Relaxed structures: P42/nmc HfO2(100) on Ia-3 Dy2O3(110)

4 cells of HfO2(100) on 1 of Dy2O3(110), with [021] along [1-1-1]; the film is strained by +4.9% and +2.6% in the plane and −3.0% along its normal. The learned potential PET-MAD placed the film on the substrate, for up to three pairs of terminations. DFT then relaxed up to 6 Å on each side of the interface, with the rest of the substrate held and the rest of the film rigid, and the same atoms of each slab alone.

The strained slab of P42/nmc HfO2(100) alone (44 Hf and 88 O atoms), relaxed in r2SCAN+rVV10:
132
Lattice="9.1537 0 0 -3.0512 8.6302 0 0 0 30.72" pbc="T T F"
O 2.553 3.626 6.631
O 5.604 7.941 6.632
O 0.992 1.285 6.674
O 4.044 5.6 6.675
O 4.931 1.47 6.818
O 6.937 3.123 6.772
O -1.172 5.785 6.816
O 0.834 7.438 6.772
Hf 8.114 1.41 6.966
Hf 4.766 3.524 7.015
Hf 2.012 5.725 6.966
Hf -1.336 7.84 7.014
Hf 1.826 2.509 8.196
Hf 4.877 6.824 8.197
Hf 4.727 0.17 8.285
Hf -1.375 4.486 8.284
O 7.112 0.463 8.38
O 1.009 4.779 8.379
O 2.64 0.466 8.467
O -0.337 2.555 8.463
O 5.692 4.78 8.468
O 2.715 6.87 8.463
O 3.89 2.875 8.641
O -2.212 7.189 8.641
O 5.129 0.987 10.156
O 6.807 3.043 10.249
O 1.864 3.129 10.178
O -0.974 5.302 10.157
O 0.704 7.359 10.248
O 4.917 7.444 10.179
Hf 7.781 1.142 10.287
Hf 1.678 5.456 10.287
O 0.594 0.796 10.424
Hf 4.809 3.385 10.351
O 3.645 5.111 10.424
Hf -1.294 7.7 10.351
Hf 4.588 0.077 11.956
O 2.505 0.367 11.955
O 7.071 0.351 11.955
Hf 1.537 2.235 11.956
O -0.547 2.525 11.955
O 4.019 2.508 11.955
Hf -1.514 4.392 11.956
O 0.968 4.666 11.955
O 5.556 4.682 11.955
Hf 4.588 6.55 11.956
O -2.083 6.824 11.955
O 2.505 6.84 11.955
O 0.617 0.928 13.683
O 5.209 0.941 13.684
Hf 7.685 1.22 13.685
O 2.158 3.099 13.684
O 6.719 3.086 13.683
Hf 4.634 3.378 13.685
O 3.668 5.244 13.683
O -0.893 5.256 13.684
Hf 1.583 5.535 13.685
O 0.617 7.401 13.683
O 5.209 7.414 13.684
Hf -1.469 7.693 13.685
Hf 4.588 0.077 15.413
O 2.505 0.367 15.412
O 7.071 0.351 15.412
Hf 1.537 2.235 15.413
O -0.547 2.525 15.412
O 4.019 2.508 15.412
Hf -1.514 4.392 15.413
O 0.968 4.666 15.412
O 5.556 4.682 15.412
Hf 4.588 6.55 15.413
O -2.083 6.824 15.412
O 2.505 6.84 15.412
O 0.617 0.928 17.14
O 5.209 0.941 17.141
Hf 7.685 1.22 17.142
O 2.158 3.099 17.141
O 6.719 3.086 17.14
Hf 4.634 3.378 17.142
O 3.668 5.244 17.14
O -0.893 5.256 17.141
Hf 1.583 5.535 17.142
O 0.617 7.401 17.14
O 5.209 7.414 17.141
Hf -1.469 7.693 17.142
Hf 4.588 0.077 18.87
O 2.505 0.367 18.869
O 7.071 0.351 18.87
Hf 1.537 2.235 18.87
O -0.547 2.525 18.869
O 4.019 2.508 18.87
Hf -1.514 4.392 18.87
O 0.968 4.666 18.87
O 5.556 4.682 18.869
Hf 4.588 6.55 18.87
O -2.083 6.824 18.87
O 2.505 6.84 18.869
O 0.505 0.956 20.504
Hf 7.585 1.351 20.51
O 6.607 3.114 20.504
Hf 4.533 3.509 20.51
O 3.556 5.271 20.504
Hf 1.482 5.666 20.51
O 0.505 7.429 20.504
Hf -1.569 7.824 20.51
O 5.32 0.755 20.657
O 2.268 2.913 20.657
O -0.783 5.071 20.657
O 5.32 7.228 20.657
O 7.427 0.364 22.293
O 4.376 2.521 22.293
O 1.324 4.679 22.293
O -1.727 6.836 22.293
O 2.449 0.598 22.384
O -0.603 2.756 22.384
O 5.5 4.913 22.384
O 2.449 7.071 22.384
Hf 4.584 0.344 22.561
Hf 1.533 2.501 22.561
Hf -1.518 4.659 22.561
Hf 4.584 6.816 22.561
Hf 7.623 1.568 23.841
Hf 4.572 3.726 23.841
Hf 1.521 5.883 23.841
Hf -1.531 8.041 23.841
O 5.69 0.945 24.104
O 0.545 1.217 24.101
O 2.639 3.103 24.104
O 6.648 3.374 24.101
O -0.412 5.26 24.104
O 3.597 5.532 24.101
O 5.69 7.418 24.104
O 0.545 7.689 24.101

The interface (40 Dy, 44 Hf and 148 O atoms), relaxed in r2SCAN+rVV10:
232
Lattice="9.1537 0 0 -3.0512 8.6302 0 0 0 50.4" pbc="T T F"
O 3.824 2.335 7.117
O 0.855 4.252 7.056
Dy 4.31 0.214 7.242
O 6.643 5.915 7.274
O 2.444 6.97 7.314
Dy 1.538 2.22 7.423
Dy 4.603 6.518 7.452
O -0.663 1.954 7.626
Dy -1.241 4.162 7.6
O 2.265 0.017 7.665
Dy 1.72 5.336 8.767
O 4.033 5.219 9.044
O 5.244 7.819 9.005
O 5.243 0.812 9.066
Dy -1.712 7.254 9.081
Dy 4.401 2.991 9.157
O 2.08 3.1 9.342
O 6.592 3.377 9.302
O -0.466 5.39 9.302
Dy 7.465 1.255 9.407
O -0.734 8.53 10.717
O 2.052 6.427 10.793
Dy 4.372 6.618 10.837
O -0.462 2.306 10.982
Dy 4.572 0 11.069
Dy -1.512 4.323 11.057
O 6.577 6.33 11.12
Dy 1.731 2.022 11.285
O 4.048 2.21 11.285
O 6.841 0.073 11.38
Dy -1.329 7.412 12.682
O 6.577 3.229 12.757
O -0.475 5.248 12.846
O 4.048 5.572 12.768
Dy 7.825 1.357 12.922
Dy 1.722 5.672 12.922
O 2.054 3.459 12.999
O 0.852 0.805 13.088
O 0.852 7.831 13.077
Dy 4.38 3.375 13.163
O 3.904 8.624 14.471
Dy 7.432 4.454 14.55
O -2.324 6.708 14.56
O 3.779 1.839 14.703
Dy 1.526 2.158 14.791
Dy 4.577 6.473 14.791
O -0.727 2.476 14.879
O 2.324 6.237 15.022
Dy 1.722 8.491 15.032
O 5.25 4.321 15.111
Dy 7.825 0.94 16.419
O 2.199 3.51 16.494
O -0.852 5.114 16.505
O 0.997 0.856 16.583
Dy 4.38 2.958 16.66
Dy -1.722 7.273 16.66
O 0.475 7.698 16.736
O 5.628 1.086 16.825
O 5.106 7.374 16.814
Dy 1.329 5.533 16.9
O 5.375 4.233 18.208
O 8.157 2.112 18.297
Dy 1.329 2.297 18.287
O 2.577 6.612 18.439
Dy 4.577 0 18.528
Dy -1.526 4.315 18.528
O 3.526 2.018 18.616
O 0.727 4.397 18.848
Dy 4.774 6.334 18.769
O -2.054 6.518 18.759
O 1.009 1.241 20.222
Dy 4.779 3.088 20.164
O 0.477 7.565 20.25
O 5.63 0.921 20.339
Dy 7.832 1.35 20.375
Dy 1.707 5.682 20.419
O 6.958 3.504 20.547
O 3.877 5.109 20.544
O 5.098 7.777 20.46
Dy -1.725 7.68 20.639
O 0.849 4.305 21.987
Dy 4.385 0.135 22.061
O 3.853 2.41 22.077
O 6.799 6.148 22.148
Dy 1.591 2.163 22.214
Dy 4.531 6.459 22.236
O 2.281 6.792 22.37
O 8.468 1.886 22.463
Dy -1.334 4.183 22.491
O 2.208 0.015 22.591
Dy 1.652 5.183 23.998
O 3.953 5.228 23.986
O 5.217 7.648 24.029
O 5.263 0.786 24.123
Dy -1.754 7.319 24.144
O -0.56 5.469 24.234
Dy 7.496 1.121 24.287
O 2.102 2.915 24.25
Dy 4.435 3.011 24.284
O 6.769 3.379 24.314
Hf 4.535 6.292 25.741
O 2.077 6.579 25.703
O 1.773 0.026 25.883
O -0.616 2.064 25.938
Hf -1.3 4.361 25.946
O 6.59 6.136 25.955
Hf 4.938 0.053 26.104
O 3.746 1.824 26.134
O 0.783 4.194 26.093
O 4.743 4.255 26.122
O 3.895 8.452 26.119
Hf 1.671 2.258 26.196
O 6.935 3.602 27.611
Hf 1.621 5.523 27.578
O -0.549 5.701 27.595
O 3.726 6.067 27.643
O 0.874 7.862 27.64
Hf 7.854 1.04 27.696
O 5.675 1.282 27.69
Hf 4.685 3.116 27.736
O 2.553 3.541 27.743
Hf -1.466 7.561 27.67
O 0.863 1.469 27.886
O 5.683 7.883 27.93
O 3.713 1.92 29.426
O 8.027 2.064 29.431
O 0.598 4.091 29.44
O 5.035 4.221 29.393
Hf -1.441 4.346 29.415
O 6.743 6.204 29.447
O 1.926 6.346 29.427
Hf 4.693 6.543 29.402
O -0.908 8.42 29.421
Hf 1.677 2.3 29.51
O 3.649 8.377 29.508
Hf 1.612 8.619 29.453
Hf 7.605 1.125 31.165
O 0.934 1.399 31.165
O 5.521 1.415 31.164
Hf 4.554 3.282 31.165
O 2.47 3.572 31.164
O 7.036 3.556 31.165
Hf 1.503 5.44 31.165
O -0.581 5.73 31.164
O 3.985 5.714 31.165
Hf -1.549 7.598 31.165
O 0.934 7.871 31.165
O 5.521 7.888 31.164
Hf 4.599 0.111 32.894
O 3.634 1.976 32.892
O 8.226 1.989 32.893
Hf 1.548 2.268 32.894
O 0.582 4.134 32.892
O 5.175 4.146 32.893
Hf -1.503 4.426 32.894
O 2.123 6.304 32.893
O 6.685 6.292 32.892
Hf 4.599 6.583 32.894
O 3.634 8.449 32.892
O -0.928 8.462 32.893
Hf 7.605 1.125 34.622
O 0.934 1.399 34.622
O 5.521 1.415 34.621
Hf 4.554 3.282 34.622
O 2.47 3.572 34.621
O 7.036 3.556 34.622
Hf 1.503 5.44 34.622
O -0.581 5.73 34.621
O 3.985 5.714 34.622
Hf -1.549 7.598 34.622
O 0.934 7.871 34.622
O 5.521 7.888 34.621
O 3.634 1.976 36.35
O 0.582 4.134 36.35
O 6.685 6.292 36.35
O 3.634 8.449 36.35
Hf 4.599 0.111 36.351
O 8.226 1.989 36.35
Hf 1.548 2.268 36.351
O 5.175 4.146 36.35
Hf -1.503 4.426 36.351
O 2.123 6.304 36.35
Hf 4.599 6.583 36.351
O -0.928 8.462 36.35
Hf 7.605 1.125 38.079
O 0.934 1.399 38.079
O 5.521 1.415 38.078
Hf 4.554 3.282 38.079
O 2.47 3.572 38.078
O 7.036 3.556 38.079
Hf 1.503 5.44 38.079
O -0.581 5.73 38.078
O 3.985 5.714 38.079
Hf -1.549 7.598 38.079
O 0.934 7.871 38.079
O 5.521 7.888 38.078
Hf 4.499 0.241 39.719
O 3.522 2.004 39.713
Hf 1.448 2.399 39.719
O 0.47 4.161 39.713
Hf -1.603 4.557 39.719
O 6.573 6.319 39.713
Hf 4.499 6.714 39.719
O 3.522 8.476 39.713
O 8.336 1.803 39.867
O 5.285 3.961 39.867
O 2.234 6.118 39.867
O -0.817 8.276 39.867
O 1.29 1.411 41.502
O 7.392 3.569 41.502
O 4.341 5.727 41.502
O 1.29 7.884 41.502
O 5.466 1.646 41.593
O 2.414 3.804 41.593
O -0.637 5.961 41.593
O 5.466 8.119 41.593
Hf 7.601 1.392 41.77
Hf 4.55 3.549 41.77
Hf 1.499 5.707 41.77
Hf -1.553 7.864 41.77
Hf 4.537 0.458 43.05
Hf 1.486 2.616 43.05
Hf -1.565 4.774 43.05
Hf 4.537 6.931 43.05
O 6.613 0.107 43.31
O -0.447 1.993 43.313
O 3.562 2.265 43.31
O 5.656 4.151 43.313
O 0.511 4.422 43.31
O 2.605 6.308 43.313
O 6.613 6.58 43.31
O -0.447 8.466 43.313
